Relaxed structures from a DFT study of interstitial Cl in ScAl7N8 (Cm)

They can include metastable forms and reference structures, such as a clean host or a free molecule. Learned potentials proposed many of the starting structures, and made any amorphous part.

A periodic cell (Al28ClN32Sc4, charge -1), relaxed in r2SCAN:
65
Lattice="-5.0116 6.3218 5.4805 5.0116 6.3218 -5.4805 -5.0257 6.3218 -5.484" pbc="T T T"
Al -0.016 11.053 -8.22
Al -2.513 9.48 -7.393
N -0.633 9.489 -7.431
Al -2.446 12.686 -7.36
N -0.531 12.661 -7.329
N -2.96 9.487 -5.56
N -3.029 6.31 -5.461
Sc 0.052 9.428 -5.487
Al -4.863 9.575 -5.456
N -2.901 12.65 -5.525
Sc 4.921 6.397 -5.449
N 2.121 9.645 -5.402
Sc -4.965 12.622 -5.442
N -3.144 15.809 -5.364
Cl 2.383 6.926 -5.098
Al -2.375 11.056 -4.679
N -0.59 7.745 -4.511
Al -2.489 7.886 -4.544
N -0.515 11.141 -4.546
Al -2.467 14.221 -4.514
N -5.577 14.27 -4.47
N -5.663 17.302 -4.52
N -5.322 8.158 -4.396
N -5.612 10.987 -4.422
Al 2.964 8.641 -4.062
N -3.015 10.924 -2.989
N 1.913 4.76 -2.804
Al -0.006 4.752 -2.729
N -3.003 7.886 -2.699
Al 0.034 7.884 -2.739
Al 0.002 11.07 -2.745
Al -5.004 14.232 -2.717
N -3.091 14.187 -2.664
N -3.132 4.719 -2.648
Al -4.866 7.931 -2.641
N 1.941 8.018 -2.587
Al -4.9 11.065 -2.591
N -0.592 6.318 -1.894
N -5.718 9.464 -1.931
Al -2.605 12.441 -1.931
N -0.688 12.611 -1.938
N -5.705 12.701 -1.887
Al -2.433 3.153 -1.756
N -0.523 3.157 -1.781
Al -2.479 6.309 -1.805
Al -2.428 9.485 -1.832
N -0.521 9.485 -1.838
Al -7.555 12.67 -1.815
Al -7.591 9.56 -1.656
N -3.758 11.446 -0.672
N -3.049 6.334 0.018
Al -4.989 6.357 0.017
N -2.827 9.236 -0.002
Al -0.053 9.462 0.035
Sc -4.9 9.612 -0.027
Al -5.198 12.487 -0.047
Al -2.545 10.9 0.806
Al -2.467 4.872 0.983
Al -2.43 7.814 0.988
N -5.604 7.855 0.968
Al -7.607 11.061 1.019
N -5.787 11.106 1.081
Al -5.039 7.881 2.738
N -3.107 4.765 2.793
N -3.136 7.886 2.751

A periodic cell (Al28ClN32Sc4, charge +1), relaxed in r2SCAN:
65
Lattice="-5.0116 6.3218 5.4805 5.0116 6.3218 -5.4805 -5.0257 6.3218 -5.484" pbc="T T T"
Sc -0.023 12.648 -10.904
Al -0.006 11.056 -8.216
N -0.909 9.594 -7.397
Al -2.767 9.611 -7.255
Al -2.43 12.675 -7.338
N -0.522 12.662 -7.331
Al -2.51 15.787 -7.341
Sc 0.052 9.481 -5.569
Al 0.008 6.353 -5.498
N 2.003 6.352 -5.508
N 2.176 9.526 -5.47
Sc -5.001 12.699 -5.477
N -2.903 12.662 -5.497
Al -5.017 15.787 -5.454
N -2.995 6.323 -5.419
Al -4.975 9.518 -5.374
N -3.079 9.508 -5.398
N -3.019 15.781 -5.45
Al -2.294 14.198 -4.652
N -5.802 14.321 -4.581
Al -2.462 7.915 -4.536
N -0.571 7.853 -4.53
Al 2.568 7.942 -4.537
N -5.6 8.016 -4.48
N -5.585 11.037 -4.489
Al -2.449 11.088 -4.538
N -0.571 11.123 -4.521
N -5.608 17.271 -4.491
N 1.916 4.844 -2.767
Al 0.056 4.861 -2.77
Al 0.029 7.91 -2.755
Al 0.052 11.025 -2.767
Al -6.043 14.211 -2.764
N -2.446 14.192 -2.752
N -3.044 4.752 -2.696
Al -4.97 7.94 -2.732
N -3.068 7.944 -2.727
N 1.935 7.9 -2.739
Al -5.002 11.093 -2.729
N -3.069 11.093 -2.726
Cl -4.006 14.796 -2.4
N -5.644 9.501 -1.964
Al -2.498 6.358 -1.857
N -0.622 6.363 -1.932
N -0.464 12.602 -1.922
N -0.306 3.224 -1.807
Al -2.441 9.505 -1.849
N -0.53 9.484 -1.826
N -5.72 12.595 -1.808
Al -2.339 12.552 -1.806
Al -2.179 3.328 -1.738
Al -7.609 12.501 -1.744
N -3.002 9.553 -0.051
Al -4.966 6.277 -0.02
N -3.058 6.282 -0.031
Sc -5.043 9.554 -0.035
Al -2.641 7.921 0.767
N -5.43 7.811 0.937
Al -2.468 11.067 0.932
Al -2.434 4.757 0.958
Al -7.489 11.083 0.972
N -5.614 11.205 0.983
N -3.089 4.698 2.737
Al -4.942 7.876 2.741
N -2.981 7.87 2.748

A periodic cell (Al28ClN32Sc4, charge +1), relaxed in r2SCAN:
65
Lattice="-5.0116 6.3218 5.4805 5.0116 6.3218 -5.4805 -5.0257 6.3218 -5.484" pbc="T T T"
Sc -0.03 12.652 -10.928
Al 0.002 11.01 -8.252
N -0.649 9.444 -7.436
Al -2.441 12.638 -7.39
N -0.562 12.633 -7.408
Al -2.552 9.457 -7.33
N -2.97 6.344 -5.478
N -3.068 9.489 -5.464
Sc -0.018 9.488 -5.477
N 2.049 9.492 -5.463
Al -0.203 12.534 -5.546
Sc -4.865 12.609 -5.536
N -2.779 12.619 -5.519
Al -4.706 15.946 -5.534
N -2.783 15.883 -5.516
N 1.979 6.312 -5.449
Al 0.039 6.355 -5.433
Al -5.013 9.516 -5.44
N -0.601 7.833 -4.489
Al -2.482 7.908 -4.537
Al 2.537 7.921 -4.546
N -5.624 8.02 -4.517
Al -2.475 11.031 -4.518
N -5.631 11.051 -4.525
N -0.633 11.106 -4.462
Al -2.465 14.206 -4.522
N -5.615 17.241 -4.538
N -4.701 14.349 -4.401
Al -4.978 7.927 -2.771
Al -4.996 11.084 -2.766
N -3.101 4.728 -2.731
N 1.934 4.736 -2.735
Al 0.032 4.782 -2.723
N -3.075 7.92 -2.724
Al 0 7.899 -2.728
N 1.911 7.894 -2.736
N -3.097 11.058 -2.724
Al 0.033 11.091 -2.739
Al -4.8 14.241 -2.566
N -2.896 14.241 -2.637
N -5.65 9.502 -2.061
Al -7.501 9.505 -1.96
N -0.648 6.333 -1.909
N -0.637 12.599 -1.887
Al -2.423 3.219 -1.78
N -0.543 3.229 -1.786
Al -2.558 6.327 -1.81
Al -2.489 9.485 -1.805
N -0.494 9.512 -1.808
Al -2.486 12.595 -1.796
Al -7.483 12.675 -1.827
N -5.537 12.67 -1.818
Sc -5.328 9.591 -0.079
N -3.282 6.239 -0.032
N -3.238 9.487 -0.032
Cl -1.338 8.191 0.559
Al -2.511 4.773 0.917
Al -2.521 11.001 0.924
N -5.471 7.804 1.002
Al -3.484 7.821 0.975
Al -7.442 11.176 0.986
N -5.593 11.242 1.027
N -3.076 4.791 2.739
N -3.236 7.882 2.833
Al -5.141 7.901 2.898

A periodic cell (Al28ClN32Sc4, charge +1), relaxed in r2SCAN:
65
Lattice="-5.0116 6.3218 5.4805 5.0116 6.3218 -5.4805 -5.0257 6.3218 -5.484" pbc="T T T"
Al 0.042 11.031 -8.17
N -0.606 9.443 -7.401
Al -2.487 9.404 -7.296
Al -2.435 12.625 -7.256
N -0.534 12.624 -7.281
N -3.087 9.365 -5.507
Sc 0.025 9.429 -5.474
N 2.091 9.42 -5.461
Sc -5.015 12.624 -5.466
N -3.086 15.885 -5.509
Al -0.192 6.303 -5.359
Al -5.03 9.425 -5.45
N -2.924 12.625 -5.411
Al -5.03 15.824 -5.448
N 1.677 6.304 -4.841
Al -2.496 10.91 -4.695
Al -2.497 14.341 -4.696
Al -2.502 7.869 -4.492
N -5.599 10.94 -4.508
N -0.616 11.118 -4.52
N -5.6 14.309 -4.507
N -0.645 7.838 -4.421
N -5.601 7.939 -4.441
N -5.599 17.31 -4.439
Al 2.554 7.977 -4.335
N -3.064 10.963 -2.908
N -3.063 14.284 -2.908
Al -4.958 11.031 -2.751
Al 0.112 11 -2.785
Al -2.213 12.625 -2.85
N -3.078 4.708 -2.68
Al 0.016 4.722 -2.674
Al -4.971 7.894 -2.692
N -3.079 7.9 -2.681
Al 0.016 7.883 -2.676
Al -4.958 14.219 -2.75
N 1.93 4.69 -2.574
N 1.93 7.916 -2.574
N -0.467 12.623 -2.123
N -0.621 6.304 -1.907
N -5.615 9.483 -1.921
Al -2.431 3.104 -1.838
N -0.529 3.102 -1.812
Al -2.506 6.304 -1.818
Al -7.497 9.523 -1.816
Al -2.43 9.502 -1.836
N -0.528 9.502 -1.81
Al -7.426 12.624 -1.849
N -5.496 12.625 -1.801
Cl -2.274 12.621 -0.692
Al -4.985 6.302 0.023
N -3.038 6.302 0.025
Sc -4.988 9.498 0.007
N -2.922 9.507 0.022
Sc -9.983 12.625 -0.035
N -7.904 12.624 0
Al -2.441 4.71 0.92
Al -2.441 7.893 0.92
N -5.629 7.808 0.96
Al -7.512 11.057 0.99
Al -2.457 10.951 1.146
N -5.654 11.09 1.06
N -3.021 4.734 2.726
Al -4.9 7.925 2.694
N -3.021 7.87 2.726

A periodic cell (Al28ClN32Sc4, atomic moments summing to 0.8 μB), relaxed in r2SCAN:
65
Lattice="-5.0116 6.3218 5.4805 5.0116 6.3218 -5.4805 -5.0257 6.3218 -5.484" pbc="T T T"
Sc -0.029 12.633 -10.911
Al 0.005 11.014 -8.257
N -0.643 9.446 -7.444
Al -2.423 12.647 -7.414
N -0.557 12.645 -7.443
Al -2.552 9.465 -7.34
N -2.97 6.381 -5.481
N -3.061 9.502 -5.463
Sc 0.007 9.503 -5.484
Al -0.296 12.545 -5.538
Sc -4.771 12.626 -5.524
N -2.65 12.603 -5.533
Al -4.75 15.872 -5.483
N -2.754 15.955 -5.549
N 1.988 6.334 -5.426
Al 0.049 6.376 -5.432
Al -5.006 9.535 -5.439
N 2.071 9.516 -5.444
Al -2.474 7.929 -4.531
N -0.593 7.857 -4.484
Al 2.55 7.941 -4.539
N -5.609 8.028 -4.524
Al -2.452 11.022 -4.5
N -5.617 11.076 -4.534
Al -2.476 14.236 -4.506
N -5.636 17.214 -4.532
N -0.62 11.084 -4.431
N -4.397 14.386 -4.409
Al -4.966 7.942 -2.773
Al -4.992 11.103 -2.77
N -3.098 4.739 -2.735
N 1.932 4.75 -2.732
Al 0.033 4.803 -2.717
N -3.065 7.94 -2.714
Al -0.008 7.909 -2.714
N 1.91 7.912 -2.728
N -3.091 11.079 -2.718
Al 0.043 11.081 -2.712
Al -4.772 14.261 -2.624
N -2.829 14.257 -2.552
N -5.648 9.515 -2.08
Al -7.5 9.534 -1.96
N -0.638 6.341 -1.885
N -0.618 12.595 -1.871
Al -2.402 3.247 -1.76
N -0.528 3.252 -1.78
Al -2.565 6.338 -1.792
Al -2.497 9.502 -1.759
N -0.508 9.504 -1.773
Al -2.47 12.604 -1.767
Al -7.485 12.707 -1.839
N -5.527 12.696 -1.824
N -3.381 6.211 -0.061
Sc -5.362 9.627 -0.079
N -3.303 9.58 -0.04
Cl -1.42 7.876 0.564
Al -2.513 4.816 0.911
Al -3.507 7.873 0.926
Al -2.534 10.998 0.922
N -5.488 7.834 1.01
Al -7.448 11.203 0.975
N -5.602 11.283 1.043
N -3.069 4.816 2.733
N -3.255 7.906 2.82
Al -5.154 7.911 2.901

A periodic cell (Al28ClN32Sc4, charge +4, atomic moments summing to 0.7 μB), relaxed in r2SCAN:
65
Lattice="-5.0116 6.3218 5.4805 5.0116 6.3218 -5.4805 -5.0257 6.3218 -5.484" pbc="T T T"
Al 0.085 11.118 -8.223
N -0.719 9.666 -7.4
Al -2.393 12.691 -7.385
Al -2.587 9.679 -7.251
N -0.487 12.683 -7.343
N -2.881 12.667 -5.555
N -2.925 6.374 -5.522
Al -4.913 9.482 -5.503
Sc 0.047 9.504 -5.521
N 2.125 9.536 -5.496
Sc -4.957 12.691 -5.499
Al -4.919 15.86 -5.496
N -2.961 15.863 -5.529
N 2.139 6.349 -5.434
Sc -5.006 6.362 -5.417
N -3.005 9.532 -5.444
Al 0.276 6.409 -5.08
Al -2.28 14.254 -4.909
N -5.559 10.975 -4.61
Al -2.38 11.127 -4.587
N -5.659 14.379 -4.61
Al -2.413 7.932 -4.548
Al 2.654 8.011 -4.525
N -5.529 8.056 -4.496
N -0.522 11.182 -4.541
N -5.528 17.298 -4.493
N -0.532 7.895 -4.428
Al -4.843 10.762 -2.967
Al -5.847 14.503 -2.857
N -3.017 4.789 -2.758
N 1.947 4.834 -2.768
N 1.985 7.941 -2.755
N -3.034 7.957 -2.755
N -3.012 11.069 -2.756
Al 0.063 11.06 -2.804
Cl -3.136 14.264 -2.761
Al 0.076 4.829 -2.737
Al -4.929 7.915 -2.738
Al 0.084 7.959 -2.682
N -5.706 12.413 -2.306
N -5.606 9.481 -1.969
N -0.445 12.685 -1.96
N -0.425 3.2 -1.864
Al -2.451 6.393 -1.891
N -0.573 6.372 -1.931
Al -7.478 9.527 -1.909
Al -2.369 9.473 -1.863
Al -7.9 12.653 -1.863
N -0.474 9.547 -1.826
Al -2.257 3.487 -1.702
Al -2.287 12.412 -1.713
N -5.293 13.128 -1.429
N -3.001 6.329 -0.052
Sc -4.957 9.582 -0.054
N -2.915 9.559 -0.066
Al -4.922 6.329 -0.041
Al -2.514 7.941 0.737
Al -2.415 4.786 0.907
N -5.489 7.86 0.92
Al -7.418 11.135 0.906
Al -2.366 11.029 0.971
N -5.543 11.222 0.984
N -3.049 4.77 2.693
Al -4.928 7.968 2.674
N -2.882 7.977 2.704

A periodic cell (Al28ClN32Sc4, charge +5), relaxed in HSE06:
65
Lattice="-5.0116 6.3218 5.4805 5.0116 6.3218 -5.4805 -5.0257 6.3218 -5.484" pbc="T T T"
N -0.754 11.023 -9.386
Al 0.277 11.193 -7.763
N -0.544 9.582 -7.429
Al -2.455 9.56 -7.341
Al -2.386 12.731 -7.305
N -0.452 12.782 -7.236
Al -4.67 15.474 -5.829
N 2.086 6.412 -5.514
Al -4.928 9.519 -5.475
Sc 0.007 9.517 -5.457
N 2.052 9.547 -5.511
N -2.976 9.564 -5.496
Sc -4.996 12.648 -5.471
N -2.937 12.718 -5.509
N -2.86 15.835 -5.523
N -0.597 7.81 -4.552
Al -2.408 11.172 -4.591
N -5.522 14.422 -4.566
N -5.571 8.017 -4.549
Al 2.554 8.067 -4.513
N -5.574 10.992 -4.54
N -0.529 11.221 -4.544
Al -2.368 14.201 -4.55
Al -2.385 8.208 -4.398
Al 0.091 7.878 -2.824
Al -4.929 7.974 -2.783
Al -4.904 11.075 -2.816
N -3.017 11.108 -2.788
Al 0.09 11.146 -2.793
N -3.019 14.327 -2.778
Al -4.893 14.362 -2.795
N -2.94 4.788 -2.704
N 1.969 4.835 -2.698
N -3.03 8.01 -2.7
N 1.982 7.958 -2.738
Al 0.06 4.806 -2.613
Al -7.307 12.715 -2.237
N -5.574 9.543 -2.038
N -0.448 9.5 -1.964
Al -7.412 9.569 -1.961
Al -2.515 12.711 -1.991
N -0.591 12.708 -1.971
N -0.549 6.395 -1.928
N -5.471 12.723 -1.926
Al -2.355 3.16 -1.79
N -0.464 3.198 -1.818
Al -2.402 6.444 -1.835
Al -2.37 9.593 -1.847
Sc -5.007 9.414 -0.137
Al -4.969 12.764 -0.11
N -2.947 6.413 -0.003
N -2.921 9.602 -0.031
Cl -8.127 12.612 -0.021
Sc -0.635 12.646 -0.03
Al -4.896 6.414 0.081
N -0.741 10.417 0.631
Al -2.419 4.777 0.861
Al -2.408 8.027 0.874
N -5.324 11.18 0.946
Al -3.205 11.152 0.949
N -5.526 7.878 1.009
Al -7.219 10.844 1.1
N -3.021 4.815 2.674
Al -4.903 7.96 2.744
N -2.987 7.994 2.691

A periodic cell (Al28ClN32Sc4, charge +4, net moment 1 μB), relaxed in HSE06:
65
Lattice="-5.0116 6.3218 5.4805 5.0116 6.3218 -5.4805 -5.0257 6.3218 -5.484" pbc="T T T"
N -0.638 11.276 -9.476
Al 0.221 11.152 -7.812
N -0.559 9.545 -7.407
Al -2.448 9.542 -7.34
Al -2.376 12.715 -7.3
N -0.451 12.765 -7.219
Al -4.741 15.517 -5.754
Sc 4.367 6.436 -5.573
N 2.097 6.423 -5.524
Al -4.93 9.535 -5.468
Sc 0.015 9.501 -5.459
N 2.059 9.542 -5.506
N -2.981 9.555 -5.488
Sc -4.984 12.637 -5.487
N -2.927 12.701 -5.505
N -2.893 15.821 -5.514
Al -2.405 11.161 -4.589
Al -2.378 14.2 -4.559
N -5.53 14.367 -4.558
N -0.594 7.797 -4.542
N -5.577 8.07 -4.51
Al 2.553 8.079 -4.486
N -5.581 11.001 -4.53
N -0.529 11.199 -4.546
Al -2.383 8.197 -4.389
Al 0.084 7.865 -2.803
Al -4.939 7.968 -2.757
Al -4.922 11.065 -2.804
N -3.03 11.083 -2.789
Al 0.078 11.124 -2.791
Al -4.913 14.35 -2.798
N -3.032 14.323 -2.782
N -2.966 4.771 -2.697
N 1.978 4.82 -2.698
N 1.978 7.941 -2.724
N -3.037 7.994 -2.696
Al 0.069 4.794 -2.646
Al -7.309 12.702 -2.23
N -5.589 9.54 -2.008
N -0.452 9.475 -1.957
Al -2.534 12.698 -2.02
N -0.614 12.7 -2.035
N -0.563 6.368 -1.938
Al -7.433 9.553 -1.927
N -5.476 12.706 -1.9
Al -2.364 3.159 -1.792
N -0.465 3.187 -1.818
Al -2.419 6.417 -1.829
Al -2.366 9.574 -1.835
Sc -4.986 9.439 -0.115
Al -4.963 12.73 -0.08
N -2.959 6.401 0.005
N -2.911 9.589 -0.026
Cl -8.138 12.624 -0.027
Al -4.903 6.402 0.081
N -0.549 10.682 0.497
Al -2.425 4.775 0.869
Al -2.391 8.018 0.874
Al -3.028 11.141 0.946
N -5.534 7.883 0.992
N -5.377 11.173 0.955
Al -7.251 10.831 1.104
N -3.029 4.801 2.686
Al -4.91 7.951 2.723
N -2.995 7.978 2.691

A periodic cell (Al28ClN32Sc4, charge +3, net moment 2 μB), relaxed in HSE06:
65
Lattice="-5.0116 6.3218 5.4805 5.0116 6.3218 -5.4805 -5.0257 6.3218 -5.484" pbc="T T T"
Al 0.065 11.122 -8.23
N -0.73 9.669 -7.41
Al -2.412 12.679 -7.39
Al -2.599 9.643 -7.274
N -0.505 12.689 -7.342
N -2.918 12.668 -5.563
Sc -5.007 6.359 -5.457
Al -4.933 9.48 -5.496
N -3.023 9.526 -5.454
Sc 0.011 9.494 -5.526
N 2.089 9.52 -5.504
Sc -4.993 12.685 -5.492
Al -4.951 15.861 -5.492
N -2.984 15.863 -5.538
N 2.11 6.339 -5.405
Al 0.22 6.432 -5.099
Al -2.288 14.251 -4.932
Al -2.434 7.927 -4.554
N -5.594 10.968 -4.623
Al -2.417 11.125 -4.59
N -0.56 11.175 -4.555
N -5.669 14.374 -4.606
N -5.546 8.036 -4.51
Al 2.634 7.992 -4.53
N -5.536 17.317 -4.503
N -0.559 7.92 -4.398
Al -4.915 10.843 -2.947
N -3.03 4.797 -2.755
N 1.93 4.822 -2.765
Al -4.954 7.927 -2.751
N 1.966 7.933 -2.751
N -3.058 7.957 -2.756
N -3.055 11.068 -2.761
Al 0.021 11.071 -2.806
Cl -3.131 14.295 -2.804
Al -5.762 14.472 -2.837
Al 0.06 4.827 -2.743
Al 0.06 7.964 -2.672
N -5.804 12.402 -2.222
N -5.629 9.487 -1.975
N -0.535 12.679 -1.963
N -0.435 3.191 -1.868
Al -2.471 6.4 -1.886
N -0.591 6.367 -1.924
Al -7.509 9.531 -1.921
Al -2.405 9.481 -1.864
Al -7.735 12.595 -1.877
N -0.511 9.549 -1.817
Al -2.264 3.491 -1.696
Al -2.36 12.413 -1.697
N -5.201 13.188 -1.425
Sc -4.977 9.598 -0.061
N -2.944 9.56 -0.06
Al -4.942 6.324 -0.038
N -3.019 6.332 -0.048
N -7.954 12.689 -0.046
Al -2.528 7.949 0.769
Al -2.453 4.772 0.91
N -5.493 7.868 0.907
Al -7.442 11.137 0.903
Al -2.38 11.033 0.972
N -5.566 11.22 0.984
N -3.12 4.743 2.674
Al -4.938 7.933 2.681
N -2.914 7.951 2.711

A periodic cell (Al28ClN32Sc4, charge +2, net moment 1 μB), relaxed in HSE06:
65
Lattice="-5.0116 6.3218 5.4805 5.0116 6.3218 -5.4805 -5.0257 6.3218 -5.484" pbc="T T T"
Al 0.08 11.139 -8.248
N -0.713 9.691 -7.475
Al -2.396 12.674 -7.376
Al -2.564 9.626 -7.306
N -0.487 12.698 -7.338
Sc -0.002 9.43 -5.585
Sc -4.959 6.374 -5.504
Al -4.902 9.479 -5.487
N -2.985 9.509 -5.47
N 2.087 9.509 -5.504
N -2.911 12.657 -5.549
Al -4.935 15.882 -5.495
N -2.962 15.863 -5.531
N 2.128 6.334 -5.399
Sc -4.996 12.695 -5.435
Al 0.219 6.414 -5.133
Al -2.278 14.244 -4.926
Al -2.398 7.912 -4.552
N -5.581 10.945 -4.614
Al -2.392 11.106 -4.588
N -0.527 11.141 -4.576
N -5.648 14.427 -4.614
N -5.526 8.025 -4.516
Al 2.648 7.98 -4.53
N -5.505 17.36 -4.529
N -0.533 7.905 -4.359
Al -4.935 10.906 -2.895
N -3.009 4.804 -2.75
N 1.947 4.827 -2.764
Al -4.935 7.934 -2.753
N -3.037 7.949 -2.754
N -3.04 11.053 -2.764
Al 0.05 11.073 -2.817
Cl -3.127 14.284 -2.791
Al -5.681 14.395 -2.805
Al 0.08 4.829 -2.725
N 1.996 7.932 -2.738
Al 0.089 7.959 -2.653
N -5.717 12.511 -2.368
N -5.605 9.483 -1.963
N -0.55 12.672 -1.986
N -0.428 3.187 -1.858
Al -2.442 6.402 -1.87
N -0.562 6.365 -1.886
Al -7.481 9.535 -1.915
Al -2.385 9.48 -1.866
Al -7.585 12.614 -1.905
N -0.488 9.557 -1.82
Al -2.253 3.491 -1.689
Al -2.359 12.396 -1.692
N -5.276 13.299 -1.321
Sc -4.959 9.585 -0.05
N -2.926 9.568 -0.059
N -7.908 12.679 -0.061
Al -4.919 6.311 -0.035
N -2.992 6.338 -0.032
Al -2.496 7.966 0.797
Al -2.439 4.758 0.915
N -5.487 7.854 0.909
Al -7.416 11.136 0.905
Al -2.353 11.046 0.972
N -5.546 11.201 1.006
N -3.087 4.751 2.685
Al -4.918 7.924 2.685
N -2.948 7.963 2.707

A periodic cell (Al28ClN32Sc4, charge +1), relaxed in HSE06:
65
Lattice="-5.0116 6.3218 5.4805 5.0116 6.3218 -5.4805 -5.0257 6.3218 -5.484" pbc="T T T"
Al 0.2 11.142 -8.325
N 0.112 9.481 -7.475
Al -2.469 12.592 -7.365
N -0.527 12.59 -7.356
Al -2.524 15.802 -7.362
Cl -1.426 9.48 -6.785
Al 0.015 6.367 -5.512
N 2.35 9.481 -5.493
N -2.961 12.607 -5.544
Al 0.015 12.595 -5.512
Al -5.013 15.803 -5.472
N -3.061 15.803 -5.512
N -3.315 9.481 -5.441
Sc 0.308 9.481 -5.298
Al -2.455 14.188 -4.655
Al -2.511 7.923 -4.576
Al -2.511 11.039 -4.576
N -0.585 7.848 -4.508
Al 2.592 7.837 -4.527
N -5.608 7.909 -4.475
N -5.608 11.054 -4.475
N -0.585 11.113 -4.508
N -5.614 14.311 -4.497
N -5.614 17.294 -4.497
Al -0.122 4.897 -2.874
N -2.93 4.78 -2.818
N 1.767 4.794 -2.814
N -3.09 7.927 -2.751
N 1.931 7.882 -2.752
N -3.09 11.036 -2.751
Al -4.811 14.141 -2.844
N -2.93 14.183 -2.817
Al -4.988 7.91 -2.738
Al 0.022 7.898 -2.741
Al -4.987 11.052 -2.738
Al 0.022 11.065 -2.741
N -5.651 9.481 -1.966
Al -2.433 3.159 -1.906
N -0.446 3.16 -1.918
Al 1.503 3.159 -1.905
Al -2.503 6.367 -1.866
N -0.649 6.375 -1.943
Al -2.439 9.481 -1.855
Al -2.502 12.595 -1.866
N -0.648 12.588 -1.942
Al -7.48 12.691 -1.884
N -5.538 12.693 -1.876
N -0.525 9.481 -1.837
Sc -5.002 9.481 -0.052
N -7.972 12.677 -0.063
N -3.045 6.316 -0.026
Sc 0.008 6.335 -0.04
N -2.94 9.481 -0.033
N -3.044 12.646 -0.026
Sc 0.007 12.628 -0.039
Al -0.236 3.16 0.11
N -5.616 7.785 0.848
Al -7.467 11.096 0.826
N -5.616 11.177 0.848
Al -2.489 7.92 0.925
Al -2.489 11.041 0.924
Al -2.42 4.803 0.954
Al -5.133 7.744 2.606
N -3.081 4.758 2.729
N -3.244 7.845 2.666

A periodic cell (Al28ClN32Sc4, net moment 1 μB), relaxed in HSE06:
65
Lattice="-5.0116 6.3218 5.4805 5.0116 6.3218 -5.4805 -5.0257 6.3218 -5.484" pbc="T T T"
Al 0.042 11.078 -8.289
N -0.425 9.459 -7.532
Al 2.388 9.476 -7.48
Al -2.299 9.478 -7.403
Al -2.415 12.597 -7.281
N -0.507 12.624 -7.301
Cl -3.972 8.792 -5.786
N -2.815 6.31 -5.47
Sc -0.005 9.48 -5.507
N 2.116 9.476 -5.504
Sc -4.997 12.544 -5.484
N -2.911 12.588 -5.463
Al -4.973 15.797 -5.471
N -3.02 15.787 -5.461
Sc -4.957 6.416 -5.446
N -2.1 9.58 -5.415
Al -2.448 14.187 -4.565
N -5.561 14.261 -4.574
N -5.577 17.323 -4.564
N -0.313 7.733 -4.46
Al -2.206 7.829 -4.494
N -5.776 10.983 -4.471
Al -2.239 11.168 -4.465
Al 2.282 7.76 -4.448
N -5.926 7.866 -4.388
N -0.349 11.216 -4.439
N -3.103 4.782 -2.796
Al -5.028 7.907 -2.765
N -3.064 7.906 -2.79
Al -4.989 11.01 -2.78
N -3.052 11.038 -2.764
Al -4.957 14.171 -2.815
N -3.086 14.156 -2.782
Al 0.004 4.712 -2.734
N 1.962 4.708 -2.716
N 1.909 7.847 -2.596
Al 0.05 7.851 -2.645
Al 0.072 11.099 -2.648
N -0.774 3.172 -1.95
Al -2.505 6.317 -1.867
N -0.627 6.279 -1.914
N -5.61 9.468 -1.932
Al -2.428 9.471 -1.86
N -5.51 12.615 -1.863
N -0.604 12.666 -1.877
Al -7.498 9.461 -1.824
N -0.521 9.477 -1.832
Al -7.409 12.646 -1.827
Al -2.494 12.622 -1.832
Al -0.967 3.112 0.033
Al -4.937 6.363 0.008
N -3.029 6.365 -0.028
Sc -4.975 9.456 -0.009
N -2.916 9.463 -0.034
N -3.075 12.547 -0.022
Al -4.972 12.553 -0.017
Al -2.413 7.913 0.902
Al -2.433 11.021 0.914
Al -7.433 11.052 0.915
Al -2.632 4.83 1.01
N -5.582 7.812 0.978
N -5.562 11.099 0.975
N -3.008 7.893 2.709
N -3.063 4.751 2.84
Al -4.992 7.909 2.753

A periodic cell (Al28ClN32Sc4, charge -1), relaxed in HSE06:
65
Lattice="-5.0116 6.3218 5.4805 5.0116 6.3218 -5.4805 -5.0257 6.3218 -5.484" pbc="T T T"
Al 0.035 11.076 -8.284
N -0.421 9.458 -7.545
Al 2.366 9.488 -7.469
Al -2.312 9.472 -7.316
Al -2.416 12.597 -7.272
N -0.508 12.623 -7.285
Cl -4.088 8.621 -5.909
Sc -0.046 9.515 -5.49
N 2.129 9.471 -5.499
Sc -4.981 12.528 -5.488
N -2.895 12.591 -5.453
Al -4.97 15.794 -5.468
N -3.018 15.785 -5.452
Sc -4.978 6.413 -5.43
N -2.044 9.599 -5.421
Al -2.245 7.908 -4.56
Al -2.438 14.185 -4.553
N -5.545 14.25 -4.583
N -5.591 17.304 -4.554
N -0.321 7.734 -4.456
N -5.763 10.965 -4.474
Al -2.197 11.133 -4.491
Al 2.251 7.764 -4.441
N -0.289 11.273 -4.406
N -5.964 7.848 -4.341
N -3.114 4.796 -2.802
Al -5.028 7.902 -2.757
N -3.065 7.92 -2.804
Al -4.975 11.005 -2.785
N -3.042 11.039 -2.771
Al -4.957 14.176 -2.814
N -3.086 14.157 -2.777
Al 0.002 4.72 -2.741
N 1.962 4.703 -2.703
Al 0.039 7.855 -2.651
N 1.896 7.851 -2.577
Al 0.089 11.111 -2.635
N -0.808 3.206 -1.994
Al -2.504 6.329 -1.886
N -0.628 6.285 -1.915
N -5.605 9.468 -1.926
Al -2.429 9.477 -1.866
N -5.502 12.612 -1.871
N -0.615 12.661 -1.872
Al -7.493 9.458 -1.813
N -0.521 9.483 -1.83
Al -7.401 12.641 -1.831
Al -2.498 12.618 -1.835
Al -0.962 3.087 0.032
Al -4.915 6.384 0.02
N -3.009 6.37 -0.043
Sc -4.968 9.463 -0.003
N -2.91 9.462 -0.034
N -3.082 12.543 -0.022
N -7.82 12.618 0.001
Al -4.982 12.569 -0.017
Al -2.397 7.91 0.895
Al -2.441 11.019 0.927
Al -7.43 11.059 0.917
Al -2.635 4.821 0.999
N -5.573 7.829 0.988
N -5.559 11.109 0.967
N -2.983 7.88 2.687
N -3.043 4.741 2.843
Al -4.985 7.919 2.778
